Relaxed structures: I4/mmm TiAl3(001) on Fm-3m NaCl(100)

5 cells of TiAl3(001) on 5 of NaCl(100), with [1-20] along [01-3]; the film is strained by +2.9% and +2.9% in the plane and −1.3% along its normal. The learned potential PET-MAD placed the film on the substrate, for up to three pairs of terminations. DFT then relaxed up to 6 Å on each side of the interface, with the rest of the substrate held and the rest of the film rigid, and the same atoms of each slab alone.

The interface (45 Al, 35 Cl, 35 Na and 15 Ti atoms), relaxed in r2SCAN+rVV10:
130
Lattice="3.9255 7.8509 0 -7.8509 3.9255 0 0 0 43.2" pbc="T T F"
Cl -1.96 1.96 6.532
Cl -5.885 5.886 6.532
Cl -1.96 5.886 6.532
Cl 1.966 5.886 6.532
Cl -1.96 9.811 6.532
Na -7.848 3.925 6.638
Na -3.922 3.925 6.638
Na 0.003 3.924 6.638
Na -3.922 7.85 6.638
Na 0.003 7.85 6.638
Na -1.952 1.968 9.346
Na -5.877 5.893 9.346
Na -1.952 5.893 9.346
Na 1.974 5.893 9.346
Na -1.952 9.819 9.346
Cl -7.848 3.925 9.377
Cl -3.923 3.925 9.377
Cl 0.002 3.925 9.377
Cl -3.923 7.85 9.377
Cl 0.003 7.85 9.377
Na 0 0 12.144
Cl -1.963 1.963 12.144
Na -3.926 3.925 12.144
Na 0 3.925 12.144
Cl -5.888 5.888 12.144
Cl -1.963 5.888 12.144
Cl 1.963 5.888 12.144
Na -3.925 7.851 12.144
Na 0 7.851 12.144
Cl -1.963 9.814 12.144
Cl 0 0 14.92
Na -1.963 1.963 14.92
Cl -3.926 3.925 14.92
Cl 0 3.925 14.92
Na -5.888 5.888 14.92
Na -1.963 5.888 14.92
Na 1.963 5.888 14.92
Cl -3.925 7.851 14.92
Cl 0 7.851 14.92
Na -1.963 9.814 14.92
Na 0 0 17.695
Cl -1.963 1.963 17.695
Na -3.926 3.925 17.695
Na 0 3.925 17.695
Cl -5.888 5.888 17.695
Cl -1.963 5.888 17.695
Cl 1.963 5.888 17.695
Na -3.925 7.851 17.695
Na 0 7.851 17.695
Cl -1.963 9.814 17.695
Na -1.967 9.816 20.348
Cl -0.019 0.05 20.466
Na -2 1.955 20.511
Cl -3.891 3.948 20.458
Cl 0 3.92 20.532
Na -5.874 5.862 20.518
Na -1.975 5.923 20.51
Na 1.987 5.906 20.52
Cl -3.972 7.838 20.459
Cl 0.017 7.819 20.453
Cl -1.97 9.82 22.912
Na -0.032 3.91 23.23
Na -7.789 3.925 23.278
Na -3.933 3.868 23.271
Cl -2.002 5.984 23.328
Na -3.922 7.927 23.278
Na -0.071 7.863 23.272
Cl -2.075 1.921 23.382
Cl -5.83 5.796 23.425
Cl 2.037 5.938 23.368
Al -1.923 9.933 26.134
Ti -3.08 1.739 26.267
Ti -5.521 4.849 26.257
Ti 3.164 6.342 26.303
Ti -2.272 7.169 26.308
Al -0.36 1.265 26.433
Al -2.751 4.434 26.427
Ti 0.033 4.055 26.535
Al 0.427 6.836 26.455
Al -5.031 7.573 26.459
Al -4.31 3.255 28.402
Al -7.026 3.626 28.407
Al -3.89 6.004 28.428
Al 2.003 7.973 28.428
Al -0.754 8.392 28.41
Al -3.47 8.76 28.415
Al 1.209 2.457 28.455
Al -1.553 2.867 28.455
Al 1.621 5.225 28.462
Al -1.148 5.63 28.462
Al -3.106 1.697 30.52
Al 0.033 4.045 30.516
Al -5.47 4.827 30.518
Al 3.179 6.392 30.521
Al -2.313 7.186 30.522
Ti -1.926 9.933 30.526
Ti -0.364 1.289 30.559
Ti -2.723 4.444 30.558
Ti 0.436 6.801 30.56
Ti -5.063 7.569 30.561
Al 1.214 2.473 32.631
Al -1.537 2.868 32.632
Al -4.282 3.259 32.631
Al -7.032 3.653 32.632
Al 1.604 5.223 32.632
Al -1.142 5.614 32.631
Al -3.892 6.008 32.632
Al 1.999 7.969 32.631
Al -0.752 8.363 32.632
Al -3.497 8.754 32.631
Al -0.358 1.297 34.683
Al -2.714 4.437 34.683
Al 0.427 6.792 34.683
Al -5.069 7.578 34.683
Al -1.928 9.933 34.683
Ti -3.105 1.687 34.763
Ti 0.035 4.042 34.763
Ti -5.461 4.827 34.763
Ti 3.175 6.398 34.763
Ti -2.32 7.183 34.763
Al 1.213 2.478 36.745
Al -1.536 2.868 36.744
Al -4.283 3.263 36.745
Al -7.032 3.653 36.744
Al 1.604 5.223 36.744
Al -1.143 5.618 36.745
Al -3.892 6.008 36.744
Al 1.998 7.973 36.745
Al -0.751 8.363 36.744
Al -3.498 8.758 36.745

The strained slab of I4/mmm TiAl3(001) alone (45 Al and 15 Ti atoms), relaxed in r2SCAN+rVV10:
60
Lattice="3.9255 7.8509 0 -7.8509 3.9255 0 0 0 24" pbc="T T F"
Al -0.355 1.29 6.793
Al -2.71 4.43 6.793
Al 0.43 6.785 6.793
Al -5.066 7.571 6.793
Al -1.925 9.926 6.793
Ti -3.103 1.682 6.854
Ti 0.037 4.037 6.854
Ti -5.458 4.823 6.854
Ti 3.178 6.393 6.854
Ti -2.318 7.178 6.854
Al 1.215 2.467 8.916
Al -1.533 2.86 8.916
Al -4.28 3.253 8.916
Al -7.028 3.645 8.916
Al 1.608 5.215 8.916
Al -1.14 5.608 8.916
Al -3.888 6.001 8.916
Al 2 7.963 8.916
Al -0.748 8.356 8.916
Al -3.495 8.748 8.916
Al -3.103 1.682 10.999
Al 0.038 4.038 10.999
Al -5.458 4.823 10.999
Al 3.178 6.393 10.999
Al -2.317 7.178 10.999
Ti -0.355 1.29 11.051
Ti -2.71 4.43 11.051
Ti 0.43 6.785 11.051
Ti -5.065 7.571 11.051
Ti -1.925 9.926 11.051
Al 1.217 2.467 13.123
Al -1.534 2.861 13.124
Al -4.279 3.252 13.123
Al -7.029 3.646 13.124
Al 1.607 5.216 13.124
Al -1.139 5.607 13.123
Al -3.889 6.002 13.124
Al 2.002 7.963 13.123
Al -0.748 8.357 13.124
Al -3.494 8.748 13.123
Al -0.355 1.29 15.175
Al -2.71 4.431 15.175
Al 0.43 6.786 15.175
Al -5.066 7.571 15.175
Al -1.925 9.926 15.175
Ti -3.102 1.681 15.255
Ti 0.038 4.036 15.255
Ti -5.458 4.821 15.255
Ti 3.179 6.391 15.255
Ti -2.317 7.176 15.255
Al 1.216 2.471 17.238
Al -1.533 2.861 17.237
Al -4.28 3.256 17.238
Al -7.029 3.646 17.237
Al 1.607 5.217 17.237
Al -1.139 5.612 17.238
Al -3.888 6.002 17.237
Al 2.001 7.967 17.238
Al -0.748 8.357 17.237
Al -3.495 8.752 17.238

The interface (45 Al, 35 Cl, 35 Na and 15 Ti atoms), relaxed in r2SCAN+rVV10:
130
Lattice="3.9255 7.8509 0 -7.8509 3.9255 0 0 0 44.8" pbc="T T F"
Cl -1.96 1.96 7.203
Cl -5.885 5.886 7.203
Cl -1.96 5.886 7.203
Cl 1.966 5.886 7.203
Cl -1.96 9.811 7.203
Na -7.848 3.925 7.309
Na -3.922 3.925 7.309
Na 0.003 3.924 7.309
Na -3.922 7.85 7.309
Na 0.003 7.85 7.309
Na -1.952 1.968 10.017
Cl -7.848 3.925 10.048
Cl -3.923 3.925 10.048
Cl 0.002 3.925 10.048
Na -5.877 5.893 10.017
Na -1.952 5.893 10.017
Na 1.974 5.893 10.017
Cl -3.923 7.85 10.048
Cl 0.003 7.85 10.048
Na -1.952 9.819 10.017
Na 0 0 12.815
Cl -1.963 1.963 12.815
Na -3.926 3.925 12.815
Na 0 3.925 12.815
Cl -5.888 5.888 12.815
Cl -1.963 5.888 12.815
Cl 1.963 5.888 12.815
Na -3.925 7.851 12.815
Na 0 7.851 12.815
Cl -1.963 9.814 12.815
Cl 0 0 15.591
Na -1.963 1.963 15.591
Cl -3.926 3.925 15.591
Cl 0 3.925 15.591
Na -5.888 5.888 15.591
Na -1.963 5.888 15.591
Na 1.963 5.888 15.591
Cl -3.925 7.851 15.591
Cl 0 7.851 15.591
Na -1.963 9.814 15.591
Na 0 0 18.367
Cl -1.963 1.963 18.367
Na -3.926 3.925 18.367
Na 0 3.925 18.367
Cl -5.888 5.888 18.367
Cl -1.963 5.888 18.367
Cl 1.963 5.888 18.367
Na -3.925 7.851 18.367
Na 0 7.851 18.367
Cl -1.963 9.814 18.367
Na -1.961 1.959 21.123
Cl -3.937 3.925 21.119
Cl 0.001 3.938 21.119
Na -5.899 5.892 21.137
Na -1.971 5.886 21.135
Cl -3.93 7.856 21.122
Cl -0.014 7.851 21.122
Cl -3.92 11.771 21.121
Na 1.962 5.901 21.151
Na -1.968 9.815 21.157
Cl -1.974 1.942 23.829
Na 0 0.014 23.906
Na -3.923 3.934 23.875
Na -0.008 3.941 23.884
Cl -5.913 5.901 23.886
Cl -1.973 5.895 23.883
Cl 1.991 5.911 23.921
Na -3.938 7.839 23.868
Na -0.019 7.853 23.889
Cl -1.982 9.823 23.964
Al -0.874 1.027 27.308
Al -0.505 3.795 27.316
Al -3.245 4.154 27.318
Al -6 4.561 27.306
Al 2.635 6.156 27.285
Al -0.142 6.53 27.311
Al -2.879 6.879 27.306
Al -5.637 7.314 27.304
Al 0.285 9.255 27.311
Al -2.456 9.657 27.28
Ti -4.044 8.492 29.232
Ti 0.676 2.206 29.265
Ti -4.83 2.976 29.251
Ti -1.694 5.346 29.273
Ti 1.463 7.699 29.256
Al -2.074 2.598 29.366
Al 1.054 4.955 29.372
Al -4.435 5.733 29.375
Al -1.292 8.085 29.378
Al -3.645 11.238 29.384
Al -0.899 1.027 31.389
Al -0.509 3.775 31.39
Al -3.257 4.164 31.389
Al -6.002 4.559 31.39
Al 2.633 6.13 31.387
Al -0.116 6.522 31.39
Al -2.866 6.913 31.388
Al -5.612 7.308 31.387
Al 0.279 9.269 31.388
Al -2.47 9.66 31.387
Al 0.669 2.204 33.52
Ti -2.077 2.596 33.459
Al -4.827 2.989 33.52
Ti 1.063 4.951 33.459
Al -1.686 5.344 33.52
Ti -4.432 5.736 33.459
Al 1.454 7.699 33.52
Ti -1.292 8.091 33.459
Al -4.041 8.485 33.52
Ti -3.647 11.232 33.459
Al -0.901 1.025 35.64
Al -0.508 3.776 35.64
Al -3.256 4.166 35.64
Al -6.004 4.561 35.64
Al 2.632 6.131 35.64
Al -0.116 6.521 35.64
Al -2.863 6.916 35.64
Al -5.611 7.306 35.64
Al 0.277 9.271 35.64
Al -2.471 9.661 35.64
Ti 0.667 2.201 37.661
Ti -4.829 2.986 37.661
Ti -1.688 5.341 37.661
Ti 1.452 7.696 37.661
Ti -4.043 8.482 37.661
Al -2.08 2.595 37.759
Al 1.06 4.95 37.759
Al -4.436 5.735 37.759
Al -1.295 8.09 37.759
Al -3.65 11.231 37.759

The strained slab of I4/mmm TiAl3(001) alone (45 Al and 15 Ti atoms), relaxed in r2SCAN+rVV10:
60
Lattice="3.9255 7.8509 0 -7.8509 3.9255 0 0 0 24" pbc="T T F"
Al -0.892 1.022 6.778
Al -0.499 3.77 6.778
Al -3.247 4.163 6.779
Al -5.995 4.555 6.778
Al 2.642 6.126 6.778
Al -0.106 6.518 6.778
Al -2.854 6.911 6.778
Al -5.602 7.303 6.779
Al 0.286 9.266 6.778
Al -2.462 9.659 6.779
Ti 0.678 2.2 8.729
Ti -4.817 2.985 8.729
Ti -1.677 5.34 8.729
Ti 1.464 7.696 8.729
Ti -4.032 8.481 8.729
Al -2.069 2.593 8.852
Al 1.071 4.948 8.852
Al -4.425 5.733 8.852
Al -1.284 8.088 8.852
Al -3.64 11.229 8.852
Al -0.892 1.022 10.868
Al -0.499 3.77 10.867
Al -3.247 4.163 10.868
Al -5.995 4.556 10.868
Al 2.641 6.126 10.868
Al -0.107 6.518 10.868
Al -2.855 6.911 10.867
Al -5.603 7.303 10.868
Al 0.286 9.266 10.867
Al -2.462 9.658 10.868
Ti -2.069 2.592 12.938
Ti 1.071 4.948 12.938
Ti -4.425 5.733 12.938
Ti -1.284 8.088 12.938
Ti -3.64 11.228 12.938
Al 0.677 2.2 12.999
Al -4.819 2.986 12.999
Al -1.679 5.341 12.999
Al 1.462 7.696 12.999
Al -4.034 8.481 12.999
Al -0.893 1.022 15.119
Al -0.5 3.772 15.119
Al -3.248 4.162 15.119
Al -5.996 4.557 15.119
Al 2.64 6.128 15.119
Al -0.108 6.518 15.119
Al -2.856 6.913 15.119
Al -5.604 7.303 15.119
Al 0.285 9.268 15.119
Al -2.463 9.658 15.119
Ti 0.675 2.197 17.139
Ti -4.821 2.982 17.139
Ti -1.681 5.338 17.139
Ti 1.46 7.693 17.139
Ti -4.036 8.478 17.139
Al -2.073 2.591 17.238
Al 1.068 4.947 17.238
Al -4.428 5.732 17.238
Al -1.288 8.087 17.238
Al -3.643 11.227 17.238
